Relaxed structures from a DFT study of gaseous Zn(O2CH); name: (formato)zinc

They can include metastable forms and fragments. An ion may have rearranged or come apart. Learned potentials proposed many of the starting structures.

The neutral form of Zn(O2CH) (1 C, 1 H, 2 O and 1 Zn atoms, doublet), relaxed in ωB97X-D3(BJ):
5
pbc="F F F"
Zn 0.371 -1.052 1.532
O 0.384 0.833 0.616
C -0.099 0.28 -0.409
O -0.343 -0.955 -0.445
H -0.314 0.894 -1.295

The cation of Zn(O2CH) (1 C, 1 H, 2 O and 1 Zn atoms, charge +1, singlet), relaxed in ωB97X-D3(BJ):
5
pbc="F F F"
Zn 0.36 -0.98 1.428
O 0.383 0.814 0.65
C -0.1 0.271 -0.394
O -0.322 -0.981 -0.405
H -0.322 0.877 -1.277

The anion of Zn(O2CH) (1 C, 1 H, 2 O and 1 Zn atoms, charge -1, singlet), relaxed in ωB97X-D3(BJ):
5
pbc="F F F"
Zn 0.308 -1.67 1.704
O 0.34 1.279 0.382
C -0.07 0.431 -0.413
O -0.212 -0.82 -0.236
H -0.365 0.78 -1.437
